Relaxed structures from a DFT study of La in place of Hf at the 180° domain wall on (010) in polar orthorhombic (Pca21) HfO2

They can include metastable forms and reference structures, such as a clean host or a free molecule. Learned potentials proposed many of the starting structures, and made any amorphous part.

The defect with the wall at one place (Hf71LaO144, charge -1), relaxed in r2SCAN+rVV10:
216
Lattice="5.0761 5.1789 0 -5.0761 5.1789 0 -0.0003 0.0001 44.8924" pbc="T T T"
O -1.315 1.527 0.017
O 1.252 3.748 0.029
O -1.286 4.018 0.029
O 3.79 4.018 0.029
O -3.853 6.238 0.017
O 1.223 6.238 0.017
O -1.315 6.706 0.017
O 1.252 8.926 0.029
Hf 0.04 2.501 1.202
Hf -2.498 5.264 1.202
Hf 2.578 5.264 1.202
Hf 0.04 7.68 1.202
O 1.792 1.876 2.213
O -0.746 5.889 2.213
O 4.33 5.889 2.213
O 1.792 7.055 2.213
O -0.823 3.331 2.819
O -3.361 4.434 2.82
O 1.716 4.434 2.82
O -0.823 8.51 2.82
Hf -2.571 2.739 3.851
Hf 2.505 2.739 3.851
Hf -0.033 5.025 3.851
Hf -0.034 10.204 3.851
O -1.286 1.385 4.811
O -3.824 6.38 4.811
O 1.252 6.38 4.811
O -1.286 6.564 4.811
O 1.255 3.8 5.208
O -1.283 3.964 5.208
O 3.793 3.964 5.208
O 1.255 8.979 5.208
Hf -0.015 2.424 6.161
Hf -2.554 5.34 6.161
Hf 2.522 5.34 6.161
Hf -0.015 7.603 6.161
O 1.826 1.906 7.132
O -0.712 5.857 7.132
O 4.364 5.857 7.132
O 1.826 7.085 7.132
O -0.71 3.269 7.847
O -3.248 4.494 7.847
O 1.828 4.494 7.847
O -0.71 8.448 7.847
Hf -2.548 2.75 8.82
Hf 2.528 2.75 8.82
Hf -0.01 5.014 8.82
Hf -0.01 10.193 8.82
O -1.273 1.375 9.77
O -3.811 6.388 9.77
O 1.265 6.388 9.77
O -1.273 6.554 9.77
O 1.26 3.791 10.167
O -1.278 3.972 10.167
O 3.798 3.972 10.167
O 1.26 8.97 10.167
Hf -0.02 2.434 11.13
Hf -2.558 5.329 11.13
Hf 2.518 5.329 11.13
Hf -0.02 7.613 11.13
O 1.734 1.846 12.158
O -0.804 5.917 12.157
O 4.272 5.917 12.158
O 1.734 7.025 12.158
O -0.725 3.299 12.766
O -3.263 4.464 12.766
O 1.813 4.464 12.766
O -0.725 8.478 12.766
Hf -2.475 2.672 13.778
Hf 2.601 2.673 13.778
Hf 0.062 5.089 13.778
Hf 0.062 10.268 13.778
O -1.255 1.429 14.947
O -3.793 6.333 14.948
O 1.283 6.332 14.947
O -1.255 6.608 14.945
O 1.248 3.647 14.962
O -1.29 4.115 14.963
O 3.786 4.115 14.962
O 1.248 8.825 14.962
Hf -0.082 2.666 16.178
Hf -2.62 5.094 16.179
Hf 2.456 5.094 16.179
Hf -0.082 7.845 16.178
O -1.814 3.313 17.163
O -4.353 4.447 17.162
O 0.725 4.446 17.164
O -1.815 8.491 17.161
O 0.863 1.812 17.731
O -1.674 5.948 17.73
O 3.403 5.947 17.73
O 0.865 6.99 17.729
Hf 0.04 0.147 18.818
Hf 0.039 5.327 18.819
Hf -2.499 7.612 18.818
Hf 2.578 7.608 18.818
O -1.255 3.976 19.748
O 3.82 3.976 19.743
O 1.285 8.96 19.743
O 1.284 3.783 19.752
O -1.237 1.367 20.147
O -3.774 6.391 20.141
O 1.303 6.385 20.14
O -1.237 6.549 20.142
Hf 0.026 2.748 21.127
Hf -2.518 5.007 21.129
Hf 2.567 5.008 21.131
Hf 0.026 7.932 21.127
O -4.385 4.519 22.039
O -1.827 3.251 22.053
O 0.719 4.495 22.069
O -1.827 8.427 22.053
O 0.736 1.903 22.795
O 3.287 5.836 22.807
O -1.783 5.855 22.788
O 0.76 7.067 22.771
Hf 0.075 0.152 23.809
Hf 0.064 5.356 23.781
Hf -2.481 7.594 23.788
Hf 2.621 7.581 23.785
O -3.72 3.813 24.57
O 1.335 3.833 24.699
O -1.197 3.929 24.672
O -1.211 9.1 24.703
O -3.72 6.426 25.106
O 1.331 6.44 25.127
O -1.203 6.536 25.119
O -1.2 1.326 25.175
Hf 0.055 2.781 26.082
Hf -2.431 4.993 26.065
Hf 2.55 5.002 26.089
Hf 0.068 7.941 26.063
O -4.248 4.497 26.781
O 0.627 4.606 26.965
O -1.793 3.256 27.064
O -1.721 8.544 27.125
O 0.829 2.07 27.73
O -1.866 5.861 27.806
O 2.92 5.895 27.813
O 0.593 7.228 27.878
La -0.005 0.075 28.685
Hf 0.028 5.366 28.767
Hf -2.501 7.602 28.814
Hf 2.531 7.621 28.815
O 1.256 3.858 29.702
O -1.248 3.968 29.729
O 3.724 3.844 29.888
O 1.347 8.898 29.911
O -1.341 1.421 30.234
O 1.246 6.386 30.172
O -1.236 6.491 30.172
O -3.723 6.522 30.272
Hf 0.013 2.768 31.088
Hf -2.521 5.015 31.117
Hf 2.519 5.017 31.121
Hf -0.013 7.902 31.148
O -1.811 3.305 32.138
O -4.395 4.516 32.11
O 0.695 4.505 32.097
O -1.838 8.461 32.177
O -1.849 5.862 32.845
O 0.65 1.939 32.863
O 3.201 5.854 32.852
O 0.696 7.091 32.855
Hf -0.02 0.176 33.771
Hf -0.01 5.346 33.783
Hf -2.562 7.596 33.795
Hf 2.543 7.608 33.779
O 1.268 8.997 34.745
O 1.262 3.823 34.752
O -1.269 3.96 34.761
O 3.805 3.961 34.766
O -1.295 1.376 35.179
O -3.835 6.398 35.184
O 1.246 6.403 35.178
O -1.289 6.545 35.176
Hf -0.01 2.758 36.084
Hf -2.55 5.012 36.083
Hf 2.529 5.017 36.083
Hf -0.007 7.939 36.077
O -1.853 3.274 37.084
O -4.388 4.492 37.085
O 0.687 4.494 37.085
O -1.854 8.452 37.083
O 0.659 1.917 37.807
O -1.879 5.851 37.806
O 3.201 5.852 37.806
O 0.66 7.096 37.805
Hf -0.029 0.165 38.744
Hf -0.03 5.345 38.743
Hf -2.568 7.604 38.743
Hf 2.507 7.603 38.744
O 1.248 3.803 39.727
O -1.29 3.965 39.727
O 3.786 3.965 39.727
O 1.248 8.982 39.728
O -1.306 1.391 40.121
O -3.844 6.376 40.122
O 1.232 6.376 40.121
O -1.306 6.571 40.121
Hf -0.01 2.741 41.054
Hf -2.548 5.027 41.054
Hf 2.528 5.027 41.054
Hf -0.01 7.92 41.055
O -1.731 3.355 42.132
O -4.268 4.412 42.132
O 0.807 4.412 42.132
O -1.731 8.534 42.132
O 0.685 1.867 42.711
O -1.853 5.899 42.71
O 3.223 5.899 42.711
O 0.685 7.046 42.711
Hf 2.425 2.505 43.697
Hf -0.113 5.262 43.697
Hf 4.963 5.262 43.697
Hf 2.425 7.684 43.697

The defect with the wall at one place (Hf71LaO144, charge -1), relaxed in r2SCAN+rVV10:
216
Lattice="5.0761 5.1789 0 -5.0761 5.1789 0 -0.0003 0.0001 44.8924" pbc="T T T"
Hf 0.034 2.513 1.192
Hf -2.504 5.265 1.193
Hf 2.573 5.265 1.193
Hf 0.034 7.691 1.193
O 1.771 1.871 2.173
O -0.769 5.909 2.176
O 4.309 5.908 2.174
O 1.77 7.049 2.175
O -0.907 3.365 2.747
O -3.446 4.415 2.749
O 1.631 4.414 2.748
O -0.905 8.543 2.749
Hf 2.451 2.747 3.833
Hf -2.626 2.75 3.833
Hf -0.087 5.031 3.834
Hf -0.088 10.21 3.833
O -1.334 1.397 4.757
O -3.868 6.383 4.757
O 1.206 6.384 4.762
O -1.333 6.574 4.766
O 1.188 3.811 5.157
O -1.352 3.973 5.155
O 3.725 3.967 5.156
O 1.188 8.992 5.162
Hf -0.074 2.426 6.141
Hf -2.616 5.351 6.146
Hf 2.47 5.352 6.143
Hf -0.075 7.61 6.142
O 1.779 1.931 7.068
O 4.336 5.839 7.053
O -0.767 5.863 7.083
O 1.779 7.108 7.067
O -0.808 3.291 7.786
O -3.334 4.523 7.822
O 1.736 4.504 7.803
O -0.783 8.455 7.81
Hf -2.669 2.778 8.799
Hf 2.433 2.764 8.802
Hf -0.112 5.002 8.796
Hf -0.123 10.206 8.823
O 3.672 6.545 9.585
O 1.163 1.258 9.718
O 1.148 6.43 9.686
O -1.384 6.525 9.713
O 1.155 3.822 10.134
O -1.379 3.918 10.141
O 3.672 3.933 10.121
O 1.152 9.032 10.19
Hf -0.117 2.416 11.078
Hf -2.598 5.356 11.104
Hf 2.382 5.365 11.08
Hf -0.103 7.578 11.097
O 4.2 5.861 11.797
O -0.674 5.752 11.979
O 1.673 1.814 12.14
O 1.745 7.103 12.078
O -0.877 8.288 12.746
O -2.966 4.463 12.829
O 1.818 4.497 12.82
O -0.64 3.131 12.893
La -0.043 10.282 13.701
Hf -2.578 2.737 13.829
Hf 2.454 2.755 13.829
Hf -0.075 4.992 13.781
O 1.2 6.39 14.744
O -1.304 6.5 14.717
O 1.304 1.336 14.903
O -1.395 1.46 14.926
O 1.188 3.867 15.187
O -1.293 3.972 15.187
O 1.294 8.937 15.25
O 3.675 3.836 15.288
Hf -2.567 5.341 16.136
Hf 2.473 5.343 16.132
Hf -0.061 7.589 16.104
Hf -0.035 2.456 16.163
O 4.348 5.841 17.124
O -0.742 5.852 17.112
O 1.791 1.897 17.191
O 1.763 7.054 17.153
O -0.743 3.266 17.87
O -3.249 4.504 17.867
O 1.802 4.496 17.861
O -0.697 8.419 17.878
Hf -2.591 2.75 18.794
Hf 2.514 2.762 18.81
Hf -0.039 5.012 18.799
Hf -0.028 10.182 18.786
O -1.316 1.361 19.759
O -3.853 6.398 19.781
O 1.221 6.398 19.776
O -1.311 6.534 19.767
O 1.24 3.813 20.192
O -1.294 3.955 20.193
O 3.787 3.96 20.199
O 1.246 8.982 20.194
Hf -0.041 2.419 21.092
Hf -2.578 5.341 21.097
Hf 2.501 5.346 21.098
Hf -0.039 7.6 21.099
O 1.806 1.905 22.098
O -0.735 5.864 22.099
O 4.34 5.866 22.099
O 1.804 7.083 22.099
O -0.709 3.261 22.819
O -3.249 4.506 22.821
O 1.83 4.507 22.821
O -0.708 8.44 22.822
Hf -2.556 2.755 23.758
Hf 2.519 2.754 23.757
Hf -0.019 5.012 23.757
Hf -0.02 10.193 23.759
O -1.297 1.376 24.742
O -3.835 6.392 24.741
O 1.241 6.393 24.741
O -1.297 6.554 24.741
O 1.257 3.787 25.135
O -1.281 3.981 25.135
O 3.795 3.982 25.136
O 1.257 8.966 25.136
Hf -0.038 2.438 26.069
Hf -2.577 5.331 26.069
Hf 2.499 5.331 26.069
Hf -0.039 7.617 26.068
O 1.681 1.823 27.147
O -0.857 5.946 27.147
O 4.219 5.946 27.147
O 1.681 7.002 27.147
O -0.733 3.311 27.725
O -3.271 4.457 27.724
O 1.804 4.457 27.724
O -0.733 8.49 27.725
Hf -2.473 2.674 28.711
Hf 2.603 2.674 28.711
Hf 0.065 5.096 28.711
Hf 0.065 10.275 28.711
O -1.301 1.432 29.936
O 1.267 3.651 29.924
O -1.271 4.119 29.923
O 3.805 4.119 29.923
O -3.839 6.339 29.935
O 1.237 6.339 29.935
O -1.301 6.61 29.936
O 1.267 8.83 29.924
Hf -0.088 2.678 31.109
Hf -2.626 5.093 31.109
Hf 2.45 5.093 31.109
Hf -0.088 7.857 31.109
O -1.839 3.303 32.12
O 3.237 3.304 32.12
O -4.378 4.468 32.12
O 0.698 4.468 32.119
O 0.775 1.848 32.725
O -1.763 5.924 32.725
O 3.313 5.924 32.726
O 0.775 7.027 32.725
Hf -0.014 0.154 33.757
Hf -0.014 5.332 33.757
Hf -2.552 7.618 33.757
Hf 2.524 7.618 33.757
O 1.239 3.794 34.718
O -1.3 3.978 34.718
O 3.777 3.978 34.718
O 1.239 8.973 34.718
O -1.303 1.379 35.114
O -3.841 6.394 35.114
O 1.235 6.394 35.114
O -1.303 6.558 35.114
Hf -0.032 2.755 36.067
Hf -2.57 5.018 36.067
Hf 2.506 5.018 36.067
Hf -0.032 7.934 36.067
O -1.874 3.273 37.038
O 3.202 3.273 37.038
O -4.412 4.5 37.038
O 0.664 4.5 37.038
O 0.663 1.909 37.753
O -1.875 5.864 37.753
O 3.201 5.864 37.753
O 0.663 7.088 37.753
Hf -0.038 0.165 38.727
Hf -0.038 5.344 38.727
Hf -2.576 7.608 38.727
Hf 2.5 7.608 38.727
O 1.225 3.804 39.677
O -1.313 3.97 39.677
O 3.763 3.97 39.677
O 1.225 8.983 39.677
O -1.308 1.388 40.073
O -3.846 6.386 40.073
O 1.23 6.386 40.073
O -1.308 6.567 40.073
Hf -0.028 2.745 41.036
Hf -2.566 5.029 41.037
Hf 2.51 5.029 41.037
Hf -0.028 7.924 41.036
O -1.78 3.334 42.066
O -4.318 4.44 42.066
O 0.758 4.44 42.065
O -1.78 8.513 42.066
O 0.679 1.879 42.672
O -1.859 5.896 42.672
O 3.216 5.896 42.672
O 0.679 7.058 42.672
Hf 2.427 2.507 43.685
Hf -0.11 5.269 43.685
Hf 4.966 5.268 43.685
Hf 2.427 7.686 43.685
O -1.296 1.533 44.868
O 1.206 3.751 44.853
O -1.332 4.026 44.854
O 3.745 4.026 44.855
O -3.834 6.243 44.868
O 1.242 6.244 44.869
O -1.295 6.712 44.868
O 1.206 8.93 44.854

The defect with the wall at one place (Hf71LaO144, charge -1), relaxed in r2SCAN+rVV10:
216
Lattice="5.0761 5.1789 0 -5.0761 5.1789 0 -0.0003 0.0001 44.8924" pbc="T T T"
O -1.283 1.526 -0.001
O 1.26 3.749 0.001
O -1.278 4.017 0
O 3.798 4.017 0.001
O -3.821 6.239 -0.001
O 1.256 6.239 -0.001
O -1.283 6.705 -0.001
O 1.26 8.928 0.001
Hf 0.065 2.502 1.195
Hf -2.473 5.263 1.195
Hf 2.603 5.263 1.195
Hf 0.065 7.681 1.195
O 1.813 1.873 2.196
O -0.725 5.892 2.196
O 4.351 5.892 2.196
O 1.813 7.051 2.196
O -0.819 3.339 2.792
O -3.357 4.425 2.792
O 1.72 4.425 2.792
O -0.819 8.518 2.792
Hf -2.556 2.739 3.841
Hf 2.521 2.739 3.841
Hf -0.018 5.025 3.841
Hf -0.018 10.204 3.841
O -1.265 1.387 4.791
O -3.803 6.377 4.791
O 1.273 6.377 4.791
O -1.265 6.566 4.791
O 1.268 3.8 5.185
O -1.27 3.964 5.186
O 3.806 3.964 5.186
O 1.268 8.979 5.186
Hf 0.002 2.423 6.152
Hf -2.536 5.34 6.152
Hf 2.54 5.34 6.152
Hf 0.002 7.602 6.152
O 1.844 1.908 7.111
O -0.694 5.855 7.111
O 4.382 5.856 7.111
O 1.844 7.087 7.111
O -0.7 3.272 7.825
O -3.238 4.491 7.825
O 1.838 4.491 7.825
O -0.7 8.451 7.825
Hf -2.535 2.748 8.812
Hf 2.541 2.749 8.811
Hf 0.003 5.014 8.811
Hf 0.003 10.193 8.811
O -3.794 6.387 9.749
O 1.282 6.386 9.749
O -1.256 6.555 9.749
O -1.255 1.376 9.751
O 1.269 3.792 10.146
O -1.268 3.97 10.147
O 3.807 3.971 10.146
O 1.269 8.971 10.146
Hf -0.005 2.434 11.122
Hf -2.544 5.329 11.121
Hf 2.531 5.328 11.122
Hf -0.006 7.613 11.121
O 1.755 1.851 12.134
O -0.783 5.911 12.133
O 4.29 5.913 12.138
O 1.754 7.03 12.134
O -0.717 3.298 12.749
O -3.257 4.462 12.746
O 1.817 4.462 12.746
O -0.719 8.478 12.746
Hf -2.467 2.67 13.77
Hf 2.606 2.674 13.772
Hf 0.067 5.091 13.772
Hf 0.069 10.267 13.771
O -1.234 1.429 14.931
O 1.246 3.649 14.947
O -1.294 4.118 14.944
O 3.78 4.118 14.94
O -3.77 6.334 14.918
O 1.307 6.328 14.92
O -1.232 6.612 14.92
O 1.247 8.822 14.938
Hf -0.074 2.666 16.17
Hf -2.623 5.091 16.174
Hf 2.462 5.094 16.177
Hf -0.075 7.849 16.171
O -1.816 3.303 17.136
O -4.377 4.467 17.114
O -1.816 8.482 17.136
O 0.731 4.437 17.155
O 0.873 1.808 17.714
O -1.653 5.946 17.714
O 3.417 5.925 17.736
O 0.897 6.972 17.693
Hf 0.071 0.135 18.829
Hf 0.059 5.341 18.804
Hf -2.486 7.609 18.809
Hf 2.617 7.591 18.807
O 1.329 8.959 19.613
O 1.316 3.808 19.745
O 3.845 3.946 19.747
O -1.216 3.953 19.714
O -3.738 6.411 20.111
O 1.312 6.424 20.136
O -1.221 6.549 20.131
O -1.218 1.338 20.185
Hf 0.036 2.777 21.118
Hf -2.447 5.003 21.102
Hf 2.534 5.005 21.125
Hf 0.052 7.939 21.098
O -4.256 4.494 21.819
O 0.623 4.603 22.005
O -1.8 3.263 22.102
O -1.726 8.548 22.163
O 0.833 2.061 22.751
O -1.863 5.867 22.833
O 2.926 5.904 22.838
O 0.593 7.224 22.907
La -0.012 0.074 23.721
Hf 0.021 5.365 23.802
Hf -2.507 7.604 23.848
Hf 2.525 7.623 23.848
O 1.249 3.855 24.735
O -1.255 3.97 24.764
O 3.717 3.844 24.923
O 1.34 8.897 24.945
O 1.241 6.385 25.204
O -1.242 6.492 25.204
O -1.348 1.421 25.268
O -3.729 6.522 25.304
Hf 0.007 2.768 26.124
Hf -2.527 5.015 26.152
Hf 2.514 5.017 26.156
Hf -0.018 7.901 26.183
O -4.402 4.517 27.142
O 0.689 4.506 27.13
O -1.817 3.304 27.171
O -1.845 8.46 27.209
O 0.648 1.939 27.897
O -1.852 5.862 27.879
O 3.198 5.853 27.886
O 0.693 7.091 27.889
Hf -0.02 0.176 28.807
Hf -0.01 5.346 28.818
Hf -2.562 7.596 28.831
Hf 2.542 7.607 28.814
O 1.262 3.825 29.783
O -1.27 3.958 29.792
O 3.804 3.958 29.797
O 1.267 8.998 29.776
O -1.293 1.373 30.213
O -3.834 6.4 30.218
O 1.247 6.406 30.212
O -1.288 6.542 30.211
Hf -0.01 2.759 31.118
Hf -2.55 5.01 31.116
Hf 2.529 5.015 31.116
Hf -0.008 7.94 31.11
O -1.864 3.267 32.108
O -4.399 4.499 32.108
O 0.675 4.501 32.108
O -1.866 8.445 32.107
O 0.66 1.923 32.845
O -1.878 5.845 32.844
O 3.201 5.846 32.844
O 0.66 7.102 32.843
Hf -0.016 0.171 33.78
Hf -0.017 5.351 33.779
Hf -2.554 7.597 33.779
Hf 2.521 7.597 33.779
O 1.26 3.818 34.736
O -1.278 3.95 34.735
O 3.798 3.951 34.736
O 1.26 8.996 34.736
O -1.291 1.365 35.164
O -3.829 6.402 35.164
O 1.247 6.403 35.164
O -1.291 6.545 35.164
Hf -0.011 2.758 36.074
Hf -2.549 5.01 36.075
Hf 2.527 5.01 36.075
Hf -0.011 7.936 36.075
O -1.857 3.27 37.062
O -4.395 4.497 37.063
O 0.681 4.497 37.063
O -1.857 8.449 37.063
O 0.665 1.917 37.788
O -1.873 5.851 37.788
O 3.203 5.851 37.789
O 0.665 7.096 37.788
Hf -0.022 0.165 38.736
Hf -0.022 5.344 38.737
Hf -2.56 7.602 38.736
Hf 2.516 7.602 38.736
O 1.253 3.804 39.705
O -1.285 3.963 39.705
O 3.791 3.963 39.705
O 1.253 8.983 39.705
O -1.293 1.388 40.102
O -3.831 6.379 40.102
O 1.245 6.379 40.102
O -1.293 6.567 40.102
Hf -0.001 2.741 41.045
Hf -2.539 5.026 41.045
Hf 2.537 5.026 41.045
Hf -0.001 7.92 41.045
O -1.736 3.343 42.101
O -4.274 4.424 42.102
O 0.802 4.424 42.102
O -1.736 8.522 42.102
O 0.701 1.874 42.696
O -1.837 5.893 42.695
O 3.239 5.893 42.695
O 0.701 7.053 42.696
Hf 2.449 2.502 43.691
Hf -0.09 5.264 43.691
Hf 4.987 5.264 43.691
Hf 2.449 7.681 43.691

The defect with the wall at one place (Hf71LaO144, charge -1), relaxed in r2SCAN+rVV10:
216
Lattice="5.0761 5.1789 0 -5.0761 5.1789 0 -0.0003 0.0001 44.8924" pbc="T T T"
O -1.275 1.519 0.003
O 1.269 3.741 0.007
O -1.275 6.697 0.003
O 1.269 8.92 0.007
Hf 0.08 2.486 1.195
Hf -2.465 5.25 1.193
Hf 2.611 5.25 1.193
Hf 0.08 7.665 1.195
O -0.708 5.867 2.19
O 4.368 5.867 2.19
O -3.249 7.032 2.194
O 1.827 7.032 2.194
O -0.804 3.316 2.792
O -3.339 4.404 2.791
O 1.737 4.404 2.791
O -0.803 8.495 2.792
Hf -2.541 2.717 3.841
Hf 2.536 2.717 3.841
Hf -0.003 5.002 3.838
Hf -0.003 10.181 3.838
O -1.249 1.36 4.785
O -3.787 6.353 4.785
O 1.29 6.353 4.785
O -1.25 6.539 4.785
O 1.284 3.778 5.184
O -1.253 3.935 5.184
O 3.823 3.935 5.184
O 1.284 8.957 5.184
Hf 0.022 2.393 6.145
Hf -2.517 5.315 6.147
Hf 2.559 5.315 6.147
Hf 0.022 7.572 6.145
O -0.662 5.819 7.097
O 4.414 5.819 7.097
O -3.202 7.065 7.098
O 1.874 7.065 7.098
O -0.674 3.237 7.824
O -3.211 4.465 7.824
O 1.865 4.465 7.824
O -0.675 8.416 7.823
Hf -2.518 2.722 8.807
Hf 2.557 2.722 8.807
Hf 0.019 4.975 8.805
Hf 0.019 10.155 8.806
O -1.239 1.33 9.722
O -3.777 6.365 9.721
O 1.3 6.365 9.721
O -1.239 6.508 9.72
O 1.288 3.78 10.148
O -1.248 3.913 10.15
O 3.827 3.915 10.148
O 1.288 8.957 10.147
Hf 0.028 2.38 11.101
Hf -2.511 5.31 11.101
Hf 2.564 5.31 11.101
Hf 0.027 7.558 11.099
O -0.653 5.808 12.044
O 4.418 5.812 12.046
O -3.191 7.057 12.043
O 1.88 7.054 12.047
O -0.656 3.224 12.777
O -3.194 4.452 12.768
O 1.88 4.455 12.772
O -0.665 8.407 12.768
Hf -2.499 2.704 13.764
Hf 2.573 2.71 13.762
Hf 0.037 4.974 13.762
Hf 0.034 10.147 13.756
O -1.221 1.326 14.702
O -3.763 6.347 14.668
O 1.324 6.339 14.689
O -1.213 6.515 14.684
O 1.299 3.757 15.09
O -1.236 3.925 15.092
O 3.838 3.93 15.088
O 1.294 8.924 15.069
Hf 0.035 2.388 16.071
Hf -2.513 5.293 16.056
Hf 2.566 5.28 16.076
Hf 0.026 7.575 16.075
O -3.254 7.015 17.018
O -0.758 5.868 17.089
O 4.312 5.881 17.111
O 1.781 6.973 17.07
O -3.242 4.391 17.631
O -0.656 3.259 17.7
O 1.838 4.416 17.708
O -0.707 8.429 17.682
Hf -2.413 2.609 18.697
Hf 0.111 5.063 18.717
Hf -2.472 7.814 18.724
Hf 0.116 10.201 18.729
O -3.656 6.291 19.674
O 1.357 6.3 19.834
O 1.286 8.74 19.803
O -1.295 4.117 19.861
O 3.775 4.07 19.878
O -1.178 1.423 19.952
O 1.252 3.612 19.951
O -1.194 6.626 19.953
Hf 2.463 5.087 21.101
Hf -2.563 5.171 21.075
Hf -0.061 7.924 21.133
Hf -0.175 2.788 21.193
O -4.388 4.642 21.73
O 0.633 4.672 22.061
O -1.864 3.446 22.184
O 3.353 3.478 22.25
O 0.892 2.049 22.652
O 3.083 6.114 22.675
O -1.808 6.005 22.765
O 0.647 7.269 22.892
La -0.037 0.085 23.704
Hf -0.026 5.405 23.809
Hf -2.536 7.664 23.85
Hf 2.51 7.673 23.868
O 1.203 3.879 24.74
O -1.293 4.024 24.791
O 3.683 3.899 24.949
O 1.309 8.93 24.967
O 1.218 6.409 25.192
O -1.279 6.547 25.204
O 1.31 1.372 25.294
O -1.374 1.451 25.259
Hf -0.023 2.794 26.134
Hf -2.566 5.06 26.166
Hf 2.482 5.053 26.173
Hf -0.049 7.937 26.195
O 0.666 4.532 27.14
O -1.843 3.334 27.18
O 3.21 3.314 27.227
O -4.423 4.546 27.162
O 0.632 1.965 27.902
O -1.868 5.894 27.887
O 3.184 5.886 27.891
O 0.678 7.115 27.889
Hf -0.041 0.206 28.821
Hf -0.031 5.374 28.828
Hf -2.582 7.624 28.843
Hf 2.522 7.638 28.821
O 1.242 3.851 29.791
O -1.289 3.986 29.801
O 3.785 3.987 29.808
O 1.247 9.024 29.786
O 1.223 1.247 30.228
O -1.314 1.401 30.222
O 1.227 6.431 30.218
O -1.307 6.569 30.22
Hf -0.029 2.784 31.128
Hf -2.568 5.035 31.125
Hf 2.509 5.042 31.125
Hf -0.026 7.965 31.121
O -1.881 3.291 32.115
O 3.192 3.289 32.114
O -4.415 4.522 32.116
O 0.659 4.525 32.115
O 0.647 7.124 32.85
O 0.645 1.945 32.853
O -1.891 5.866 32.852
O 3.188 5.867 32.851
Hf -0.027 0.192 33.788
Hf -0.029 5.372 33.788
Hf -2.566 7.617 33.786
Hf 2.51 7.616 33.787
O 1.25 3.837 34.741
O -1.288 3.968 34.741
O 3.789 3.968 34.741
O 1.25 9.015 34.741
O -1.301 1.383 35.171
O -3.838 6.42 35.171
O 1.238 6.421 35.17
O -1.3 6.562 35.171
Hf -0.019 2.774 36.081
Hf -2.557 5.027 36.08
Hf 2.519 5.026 36.08
Hf -0.019 7.953 36.082
O -1.865 3.285 37.066
O 3.211 3.285 37.066
O -4.402 4.512 37.067
O 0.674 4.512 37.066
O 0.659 1.931 37.793
O -1.877 5.862 37.793
O 3.199 5.862 37.793
O 0.659 7.109 37.793
Hf -0.025 0.177 38.742
Hf -0.024 5.356 38.742
Hf -2.562 7.613 38.74
Hf 2.514 7.613 38.74
O 1.252 3.814 39.707
O -1.285 3.972 39.707
O 3.791 3.972 39.707
O 1.252 8.993 39.707
O -1.293 1.397 40.106
O -3.831 6.388 40.105
O 1.246 6.388 40.105
O -1.293 6.576 40.106
Hf 0.001 2.747 41.049
Hf -2.538 5.033 41.046
Hf 2.538 5.033 41.046
Hf 0.001 7.926 41.049
O -1.735 3.348 42.102
O -4.271 4.43 42.102
O 0.805 4.43 42.102
O -1.735 8.527 42.102
O 0.705 1.88 42.699
O -1.83 5.897 42.695
O 3.246 5.897 42.695
O 0.704 7.059 42.699
Hf -0.086 5.262 43.691
Hf 4.99 5.262 43.691
Hf -2.617 7.679 43.693
Hf 2.459 7.679 43.693
O -1.271 4.007 44.886
O 3.806 4.007 44.886
O -3.81 6.23 44.887
O 1.267 6.23 44.886
